Relaxed surfaces of CrBO3 (R-3c)

Miller indices refer to the conventional cell with roughly a = 4.6 Å, c = 14.2 Å. A slab's termination, or an adsorbate's site, needn't be the most stable one. Unless it was free, the lattice is the bulk crystal's, which may come from another functional.

A (10-14) slab (8 B, 8 Cr and 24 O atoms, net moment 24 μB), relaxed in r2SCAN+U:
40
Lattice="4.5849 0 0 0 7.1253 0 0 0 23.8468" pbc="T T F"
O 0.756 2.701 7.182
O 3.828 6.264 7.182
O 1.357 0.061 7.837
O 3.228 3.624 7.837
B 4.545 0.031 7.889
B 0.04 3.593 7.889
Cr 2.238 1.861 8.016
Cr 2.347 5.424 8.016
O 3.895 0.941 8.735
O 0.69 4.503 8.735
O 1.606 2.113 9.822
O 2.979 5.676 9.822
Cr 4.571 1.215 10.575
B 2.3 3.011 10.61
O 3.671 3.006 10.583
Cr 0.014 4.777 10.575
O 0.914 6.568 10.583
B 2.285 6.574 10.61
O 2.974 0.329 11.4
O 1.611 3.892 11.4
O 0.681 1.508 12.447
O 3.903 5.07 12.447
B 4.578 2.389 13.237
B 0.007 5.951 13.237
Cr 2.279 0.623 13.272
O 3.207 2.394 13.264
Cr 2.306 4.185 13.272
O 1.378 5.957 13.264
O 0.686 3.286 14.024
O 3.898 6.849 14.024
O 1.603 0.897 15.111
O 2.982 4.459 15.111
Cr 0.055 3.538 15.831
Cr 4.53 7.101 15.831
B 2.252 1.806 15.958
O 3.649 1.776 16.01
O 0.936 5.338 16.01
B 2.333 5.369 15.958
O 1.536 2.699 16.664
O 3.049 6.261 16.664
